Relaxed structures: amorphous Sb22Si8Te63Se7

A learned potential made each cell by melting and quenching, and DFT then relaxed it at 0 K.

A cell of the glass, with its volume free (22 Sb, 7 Se, 8 Si and 63 Te atoms), relaxed in r2SCAN+rVV10:
100
Lattice="15.2116 0 0 0 15.2116 0 0 0 15.2116" pbc="T T T"
Te 11.635 5.102 0.004
Te 2.21 9.851 0.092
Te 11.943 13.177 0.091
Te 14.747 13.328 0.088
Te 5.604 7.909 0.184
Te 3.765 4.202 0.487
Te 6.008 0.054 0.749
Sb 3.95 11.992 0.888
Te 9.205 10.417 0.994
Se 10.004 1.843 1.417
Te 14.831 5.687 1.368
Si 0.181 3.2 1.646
Te 7.745 5.051 1.636
Sb 0.028 10.887 1.577
Si 10.112 4.068 1.711
Si 2.394 3.26 2.395
Sb 2.021 6.746 2.525
Se 2.886 1.004 2.737
Sb 7.182 8.569 2.698
Te 8.863 13.224 2.664
Sb 11.592 13.815 2.723
Si 5.223 0.865 2.989
Te 13.659 2.289 3.173
Te 2.143 12.378 3.165
Te 5.997 11.05 3.285
Sb 11.26 8.463 3.729
Sb 3.349 9.759 3.819
Se 6.258 2.624 3.999
Te 10.699 5.08 4.003
Se 5.195 7.154 4.004
Te 0.476 8.522 4.004
Te 12.508 11.303 3.964
Te 2.422 4.663 4.464
Sb 13.555 4.981 4.475
Se 5.535 14.47 4.586
Te 9.015 9.188 5.199
Sb 8.647 12.864 5.5
Si 6.784 0.965 5.561
Te 9.259 0.46 5.743
Te 13.808 14.914 5.846
Te 0.474 1.829 5.882
Te 12.726 7.69 6.038
Te 7.769 5.144 6.301
Te 11.351 12.265 6.282
Sb 6.069 7.577 6.404
Te 4.095 10.241 6.499
Se 3.902 2.317 6.871
Te 2.582 13.833 6.973
Te 14.03 3.838 7.102
Te 15.196 10.637 7.196
Se 1.763 7.145 7.374
Sb 10.28 7.331 7.638
Si 2.067 9.333 7.769
Sb 5.941 1.243 8.042
Te 5.254 13.691 8.06
Te 4.19 6.322 8.19
Sb 2.01 1.272 8.298
Te 10.422 2.881 8.465
Te 13.797 14.324 8.518
Te 6.759 4.718 8.815
Te 8.339 13.732 8.938
Te 11.897 5.224 9.008
Sb 0.892 12.594 8.994
Te 6.901 10.077 9.231
Te 11.006 9.492 9.362
Te 1.426 4.042 9.665
Te 14.555 7.437 10.143
Te 2.892 10.03 10.071
Te 8.575 6.267 10.349
Sb 14.219 1.995 10.391
Si 7.474 12.109 10.633
Sb 9.904 1.129 10.763
Te 6.862 8.205 11.277
Sb 12.048 7.82 11.352
Te 14.429 11.642 11.539
Te 0.796 0.149 11.656
Si 2.845 3.601 11.677
Te 12.377 0.176 11.823
Te 3.561 1.111 11.795
Sb 0.805 9.147 11.85
Te 6.486 2.301 11.905
Te 5.029 4.844 11.99
Te 5.436 12.828 11.962
Te 13.713 4.119 12.278
Te 9.29 11.63 12.351
Te 9.987 3.402 12.574
Te 2.791 6.872 12.665
Te 12.567 10.182 13.044
Te 8.91 14.727 13.393
Te 5.366 10.27 13.48
Te 1.455 4.548 13.706
Sb 12.249 2.42 14.095
Te 2.492 13.486 14.149
Te 8.07 2.065 14.385
Sb 7.788 6.443 14.373
Sb 7.41 12.052 14.432
Te 14.087 8.576 14.717
Te 0.259 1.78 14.778
Te 10.018 8.12 14.816
Sb 3.289 0.893 14.892

A cell of the glass, with its volume free (22 Sb, 7 Se, 8 Si and 63 Te atoms), relaxed in r2SCAN+rVV10:
100
Lattice="15.2618 0 0 0 15.2618 0 0 0 15.2618" pbc="T T T"
Te 5.918 8.864 0.14
Te 5.794 12.799 0.233
Te 0.813 4.529 0.275
Sb 14.224 10.337 0.328
Te 4.671 2.95 0.415
Te 11.398 9.993 0.367
Se 2.148 11.263 1.129
Te 9.159 0.08 1.171
Sb 2.117 2.224 1.426
Te 3.365 7.349 1.659
Te 4.217 14.613 1.731
Si 8.559 2.425 1.841
Sb 8.652 5.853 1.834
Te 13.625 12.672 1.848
Sb 1.411 13.686 1.788
Te 13.957 1.276 2.137
Te 14.784 8.67 2.974
Te 10.287 3.812 3.087
Te 12.345 7.484 3.187
Te 9.012 11.718 3.196
Te 6.412 2.348 3.319
Sb 1.571 5.908 3.272
Te 6.362 5.487 3.484
Te 9.147 8.651 3.465
Sb 2.949 10.573 3.545
Te 6.432 8.441 3.685
Te 8.295 14.499 3.682
Te 2.722 3.377 3.942
Te 5.144 12.363 3.856
Te 12.133 0.394 3.998
Te 0.897 12.18 4.699
Te 12.414 11.074 5.395
Te 3.031 7.045 5.533
Si 9.947 11.578 5.544
Te 13.758 3.71 5.808
Te 7.591 2.002 5.89
Sb 0.437 1.256 6.032
Te 12.345 6.955 5.97
Te 5.762 10.532 5.993
Sb 10.961 2.982 6.234
Te 3.245 15.006 6.228
Te 13.833 14.403 6.279
Te 9.428 13.785 6.658
Sb 6.34 4.454 6.841
Sb 0.543 6.908 6.776
Te 10.045 5.68 7.071
Te 9.14 9.723 7.091
Sb 2.382 12.386 7.072
Sb 12.104 9.433 7.611
Te 0.132 9.533 7.641
Te 3.926 3.188 7.789
Te 5.54 7.3 8.204
Si 13.763 3.282 8.339
Sb 4.937 0.556 8.404
Te 5.842 12.159 8.388
Te 0.127 13.203 8.466
Se 11.791 2.217 8.663
Te 0.561 1.908 8.768
Sb 8.837 12.286 9.001
Te 8.068 4.247 9.118
Te 1.342 5.794 9.281
Te 11.917 12.28 9.454
Te 3.732 9.37 9.586
Te 13.927 5.303 9.894
Sb 7.628 7.002 10.045
Te 8.679 14.959 10.255
Sb 4.638 4.505 10.546
Te 3.214 15.088 10.536
Sb 1.106 8.675 10.584
Te 2.062 11.521 10.748
Te 13 14.83 10.777
Sb 5.524 13.167 11.392
Te 6.241 2.386 11.524
Te 7.213 10.602 11.529
Se 11.119 4.37 11.568
Se 10.728 9.49 11.588
Si 11.855 11.465 11.837
Si 10.662 14.706 11.799
Te 2.473 3.625 12.129
Te 14.078 1.694 12.428
Te 6.185 6.382 12.413
Sb 4.671 9.003 12.716
Te 14.178 11.207 12.688
Si 11.882 2.676 12.946
Sb 4.082 1.357 13.05
Te 3.589 11.964 13.167
Se 10.535 12.843 13.158
Se 10.198 1.17 13.263
Te 13.519 7.28 13.259
Si 11.633 5.604 13.44
Te 2.018 8.073 13.407
Si 11.374 8.578 13.572
Te 6.811 14.553 13.576
Se 9.809 6.92 13.867
Te 7.888 10.513 14.216
Te 0.979 14.562 14.361
Sb 3.302 5.544 14.642
Te 8.05 3.82 15.101
Te 12.221 3.864 15.122
Sb 13.528 14.774 15.114

A cell of the glass, with its volume free (22 Sb, 7 Se, 8 Si and 63 Te atoms), relaxed in r2SCAN+rVV10:
100
Lattice="15.2335 0 0 0 15.2335 0 0 0 15.2335" pbc="T T T"
Te 8.905 3.084 0.473
Te 2.833 1.323 0.646
Sb 6.149 2.417 0.6
Sb 2.849 4.347 0.703
Si 14.318 5.428 0.765
Se 8.748 11.065 0.771
Te 11.957 4.609 0.88
Te 2.991 7.46 0.937
Te 14.119 7.965 0.853
Te 10.945 15.042 1.219
Te 14.838 13.515 1.447
Te 6.407 8.154 1.539
Te 3.303 13.199 1.64
Sb 0.115 1.123 1.769
Te 4.787 10.904 2.229
Te 6.92 0.288 2.257
Si 8.493 9.336 2.323
Se 10.08 7.76 2.546
Te 5.177 4.179 2.615
Sb 7.789 5.911 2.557
Te 12.045 10.798 2.643
Te 0.421 4.52 2.681
Te 12.476 1.432 3.217
Sb 1.066 7.688 3.296
Sb 12.411 13.684 3.402
Sb 4.288 15.215 3.4
Te 0.772 10.641 3.533
Sb 7.258 12.461 3.454
Se 8.095 10.18 4.434
Te 1.219 14.456 4.692
Te 9.827 13.845 4.83
Te 3.579 7.829 4.857
Sb 3.336 10.681 4.856
Se 8.137 2.514 5.096
Te 11.181 5.061 5.217
Te 7.298 6.469 5.328
Te 14.211 2.765 5.43
Te 5.468 13.461 5.4
Te 11.647 9.835 5.494
Te 2.921 2.362 5.695
Si 8.785 4.575 5.928
Te 14.724 7.41 6.013
Sb 14.496 10.351 6.202
Te 13.719 13.396 6.199
Sb 0.764 0.953 6.829
Si 12.176 3.363 6.82
Sb 11.113 12.293 6.777
Te 2.405 4.759 6.969
Se 11.179 1.323 7.073
Si 8.939 1.861 7.143
Te 5.943 9.604 7.187
Sb 1.789 7.965 7.672
Te 1.953 10.798 7.709
Te 7.799 14.961 7.855
Te 8.669 4.045 8.417
Te 8.301 10.512 8.469
Te 9.691 8.099 8.664
Te 12.874 4.618 8.905
Si 3.926 4.695 8.988
Se 4.87 2.602 9.178
Te 2.888 14.332 9.224
Te 6.005 6.106 9.26
Te 13.408 9.934 9.288
Te 4.73 8.573 9.434
Te 15.187 7.862 9.973
Te 9.884 14.703 9.997
Te 13.916 14.102 10.137
Si 3.414 1.324 10.39
Te 6.251 12.087 10.485
Te 12.567 2.518 10.646
Te 2.112 5.352 10.637
Sb 15.232 11.622 10.688
Te 10.478 12.048 10.656
Se 1.258 2.025 10.752
Si 0.946 14.948 10.831
Sb 7.189 0.006 11.178
Sb 10.396 8.739 11.359
Te 7.92 2.782 11.508
Te 11.878 6.501 12.102
Sb 4.047 13.078 12.225
Te 3.194 10.241 12.406
Te 3.698 6.678 12.53
Te 7.838 8.422 12.508
Te 4.597 0.797 12.571
Sb 10.51 3.127 12.593
Sb 7.936 11.392 12.708
Te 10.791 0.305 12.822
Te 14.07 10.663 13.126
Te 1.319 13.999 13.114
Te 4.884 4.446 13.685
Te 8.17 14.505 13.818
Te 0.336 4.742 13.901
Sb 1.062 7.58 14.12
Te 14.156 1.573 14.416
Te 8.433 5.559 14.432
Te 1.36 10.729 14.39
Te 5.842 12.645 14.427
Sb 13 14.245 14.6
Sb 10.929 6.954 14.883
Te 11.206 10.93 15.118

A cell of the glass, with its volume free (22 Sb, 7 Se, 8 Si and 63 Te atoms), relaxed in r2SCAN+rVV10:
100
Lattice="15.2379 0 0 0 15.2379 0 0 0 15.2379" pbc="T T T"
Se 9.867 1.914 0.295
Te 13.528 9.791 0.266
Te 3.338 10.881 0.371
Te 11.073 11.395 0.379
Sb 10.787 14.638 0.504
Te 3.747 4.248 0.608
Te 1.371 12.721 0.887
Te 1.072 7.259 1.025
Se 5.211 7.74 0.998
Sb 6.525 3.919 1.12
Te 13.593 0.183 1.571
Te 9.227 8.335 2.263
Sb 3.091 8.733 2.28
Te 6.606 11.251 2.285
Te 12.542 4.42 2.396
Te 3.827 0.674 2.492
Sb 6.714 14.097 2.659
Sb 10.73 2.224 2.828
Sb 14.151 11.631 2.763
Te 1.211 1.328 2.931
Sb 9.605 11.143 2.972
Te 9.475 14.365 3.326
Sb 0.801 4.234 3.368
Sb 12.067 7.761 3.402
Te 6.442 2.539 3.604
Te 8.81 4 3.891
Te 3.344 5.224 4.103
Te 13.391 14.233 4.058
Te 6.213 7.209 4.344
Te 0.901 10.359 4.361
Te 2.873 12.375 4.419
Te 12.167 10.421 4.501
Si 8.486 8.107 4.695
Te 14.604 7.086 4.983
Sb 5.728 10.943 5.107
Te 6.106 13.744 5.404
Te 12.245 1.848 5.622
Te 10.501 6.718 5.562
Te 0.078 3.599 6.049
Te 8.519 10.297 5.978
Sb 1.013 0.886 6.18
Te 3.748 1.68 6.31
Sb 10.576 14.99 6.518
Sb 2.4 5.891 6.635
Te 4.546 7.857 6.95
Te 8.181 1.198 7.033
Te 7.541 5.069 7.192
Te 2.292 12.402 7.329
Te 13.909 12.92 7.265
Te 13.326 7.526 7.367
Te 11.694 3.592 7.76
Si 9.144 3.305 8.003
Te 3.512 3.719 8.124
Te 4.813 11.724 8.238
Sb 12.025 11.2 8.405
Te 0.407 8.804 8.517
Te 9.908 13.051 9.009
Te 0.586 1.208 9.079
Te 11.329 0.233 9.231
Te 5.244 14.58 9.17
Te 3.373 8.641 9.46
Sb 6.522 5.387 9.92
Te 7.661 7.971 9.888
Sb 14.414 14.123 9.869
Te 10.785 5.743 10.254
Te 1.543 12.453 10.323
Te 5.801 2.072 10.471
Te 8.972 3.57 10.589
Te 3.418 6.109 10.611
Te 14.799 5.423 10.681
Si 14.927 7.962 10.831
Se 6.865 11.534 10.868
Te 12.846 11.285 11.144
Sb 2.75 14.908 11.165
Te 12.505 8.519 11.278
Si 6.338 13.701 11.314
Sb 9.429 11.081 11.421
Se 8.213 14.978 11.613
Si 12.566 4.849 11.807
Te 12.749 2.344 11.862
Te 3.732 2.975 12.034
Sb 0.375 2.632 12.319
Si 7.12 8.246 12.351
Te 1.194 9.041 12.535
Si 9.493 13.399 12.701
Se 5.129 9.347 12.752
Te 0.466 15.097 12.981
Se 11.521 14.302 13.084
Te 4.6 13.806 13.159
Te 6.484 5.948 13.251
Sb 2.156 6.597 13.622
Te 9.02 9.242 13.645
Se 12.057 5.564 13.902
Si 4.597 7.519 14.052
Te 14.665 12.054 14.264
Te 6.595 1.592 14.733
Sb 3.812 1.553 14.836
Te 0.303 3.798 14.896
Sb 12.74 3.27 15.023
Te 8.405 13.131 14.956

A cell of the glass, with its volume free (22 Sb, 7 Se, 8 Si and 63 Te atoms), relaxed in r2SCAN+rVV10:
100
Lattice="15.2983 0 0 0 15.2983 0 0 0 15.2983" pbc="T T T"
Te 1.067 2.063 0.143
Te 12.551 1.963 0.234
Te 13.43 6.661 0.226
Si 3.922 8.29 0.243
Te 1.958 13.296 0.381
Te 13.025 12.381 0.545
Si 10.896 6.846 0.597
Te 8.029 1.749 1.202
Te 9.644 13.077 1.45
Sb 0.07 15.066 1.504
Te 4.228 0.802 1.75
Sb 6.303 13.353 2.054
Sb 8.792 4.463 2.426
Si 2.079 6.63 2.417
Te 6.749 10.507 2.405
Se 6.278 5.324 2.628
Sb 9.58 10.505 2.639
Te 15.278 10.242 2.7
Te 3.952 8.273 2.785
Te 12.645 9.434 2.821
Te 2.54 4.212 2.893
Se 13.693 4.196 3.081
Te 10.527 6.835 3.084
Te 10.621 1.7 3.378
Te 3.795 12.257 3.356
Sb 13.459 1.625 3.72
Sb 6.114 1.756 3.697
Se 0.3 7.011 3.807
Te 1.292 0.604 3.942
Si 0.358 4.721 4.071
Te 12.938 13.649 4.101
Sb 10.124 14.239 4.144
Te 6.88 14.443 4.616
Si 6.394 5.225 4.918
Te 5.354 10.984 5.328
Te 8.506 3.998 5.471
Te 9.623 11.118 5.482
Te 0.662 12.746 5.51
Se 4.127 2.09 5.613
Sb 12.45 10.536 5.747
Sb 3.109 14.084 5.772
Te 6.378 7.545 6.005
Si 4.677 4.223 6.18
Te 13.301 2.302 6.442
Te 0.882 10.129 6.439
Te 0.606 4.026 6.513
Te 2.844 5.893 6.666
Sb 13.157 14.611 6.792
Te 12.336 7.951 6.989
Te 10.385 0.045 7.071
Te 8.671 6.798 7.446
Te 4.201 12.114 7.644
Te 2.217 0.539 8.198
Sb 9.71 12.875 8.31
Te 5.872 3.653 8.358
Te 6.359 14.262 8.413
Te 12.413 12.005 8.467
Te 8.7 9.137 9.03
Sb 1.106 10.621 9.221
Sb 11.542 8.975 9.508
Te 0.272 14.314 9.467
Te 7.939 1.151 9.554
Sb 2.417 3.786 9.646
Sb 5.893 6.187 9.552
Te 14.842 8.22 9.654
Te 3.13 8.689 9.662
Te 14.931 4.357 10.017
Sb 9.776 4.537 9.963
Sb 4.422 0.143 10.166
Te 11.724 0.697 10.652
Te 5.345 9.943 10.749
Te 9.416 14.388 10.914
Te 11.414 6.562 11.112
Te 3.715 5.597 11.449
Te 3.594 13.062 11.397
Te 7.607 5.27 11.616
Te 2.42 2.053 11.919
Te 10.634 2.77 12.09
Te 14.895 11.934 12.111
Sb 5.238 2.968 12.236
Te 10.993 11.97 12.246
Sb 1.199 14.25 12.216
Te 0.53 8.087 12.259
Te 9.105 8.862 12.484
Te 14.716 4.676 12.724
Te 7.61 11.172 13.187
Si 5.543 9.707 13.276
Se 6.086 0.594 13.409
Sb 14.445 1.912 13.398
Sb 12.752 13.762 13.363
Te 13.407 8.716 13.616
Te 6.014 7.487 14.353
Te 10.645 0.304 14.524
Se 3.766 10.393 14.577
Se 5.031 3.842 14.68
Te 9.485 5.073 14.877
Te 10.48 9.208 14.96
Te 1.866 6.867 15.185
Sb 0.127 11.054 15.164
Si 5.8 1.779 15.293

A cell of the glass, with its volume free (22 Sb, 7 Se, 8 Si and 63 Te atoms), relaxed in r2SCAN+rVV10:
100
Lattice="15.1891 0 0 0 15.1891 0 0 0 15.1891" pbc="T T T"
Te 6.105 0.947 0.076
Te 13.187 1.28 0.138
Te 5.461 11.686 0.227
Te 3.258 13.343 0.323
Te 2.403 1.598 0.422
Si 13.54 13.981 0.376
Se 11.567 12.857 0.768
Te 13.37 5.293 1.031
Te 2.191 5.342 1.083
Te 11.495 9.478 1.428
Te 2.759 9.266 1.515
Te 9.874 2.84 1.908
Te 11.264 6.769 2.153
Si 0.45 8.446 2.16
Sb 14.984 1.428 2.371
Si 0.19 6.104 2.387
Te 15.075 13.788 2.407
Te 7.703 4.465 2.519
Te 8.385 12.133 2.798
Sb 10.488 14.075 2.859
Sb 6.891 1.419 3.343
Te 4.016 3.938 3.385
Te 8.105 8.084 3.521
Te 4.841 14.524 3.636
Te 14.498 9.849 3.945
Te 12.71 1.641 4.277
Te 2.828 11.777 4.301
Sb 9.883 10.116 4.424
Te 15.037 4.781 4.528
Te 2.803 7.712 4.897
Te 11.885 12.743 4.875
Si 2.094 3.714 5.035
Se 1.505 1.505 5.187
Si 1.503 9.837 5.25
Te 8.783 0.5 5.369
Te 8.651 4.444 5.548
Sb 6.925 12.919 5.463
Te 5.443 2.757 5.59
Te 5.078 10.688 5.58
Si 8.763 6.922 5.677
Si 12.864 14.877 5.795
Sb 3.749 0.423 6.013
Te 11.186 7.624 6.026
Te 14.978 13.808 6.586
Te 8.492 10.823 6.853
Se 2.807 4.447 7.077
Sb 1.344 6.625 7.112
Se 11.578 0.36 7.584
Te 7.411 1.051 7.726
Te 7.382 7.764 7.662
Te 1.126 10.146 7.744
Se 13.666 3.669 7.996
Sb 3.421 12.122 8.021
Te 12.235 10.837 8.066
Te 6.539 5.12 8.235
Te 6.266 13.714 8.309
Si 13.157 1.568 8.716
Te 0.104 0.178 8.918
Sb 10.901 8.048 8.867
Te 3.028 7.88 9.068
Sb 10.257 12.647 9.11
Te 13.672 7.444 9.162
Te 10.192 5.245 9.538
Te 4.205 1.697 9.554
Te 5.159 10.578 9.593
Sb 12.885 4.832 10.282
Te 4.886 6.077 10.259
Sb 2.47 3.768 10.371
Sb 13.645 11.282 10.502
Te 2.444 13.329 10.522
Sb 9.392 0.533 10.983
Te 12.042 1.838 10.975
Te 8.686 11.117 10.957
Se 12.037 13.29 10.988
Te 7.688 2.8 11.392
Te 8.432 6.846 11.627
Te 0.592 1.89 11.66
Te 6.543 14.027 11.801
Te 12.293 9.297 11.999
Sb 4.263 11.773 12.038
Te 0.447 6.02 12.165
Sb 5.187 1.402 12.289
Te 1.728 10.208 12.52
Te 3.537 4.163 12.972
Te 6.715 8.728 13.006
Sb 10.603 11.345 13.013
Te 2.322 0.079 13.269
Te 11.273 4.24 13.408
Te 10.16 0.253 13.704
Se 14.384 13.035 13.692
Te 10.118 6.732 13.903
Sb 0.852 3.763 14.036
Sb 1.941 7.724 14.16
Sb 8.953 2.785 14.275
Sb 7.392 13.755 14.526
Te 9.081 9.617 14.851
Te 14.527 8.634 15.041
Sb 0.979 11.394 15.042
Te 6.275 4.687 15.05
Te 5.497 7.328 15.147
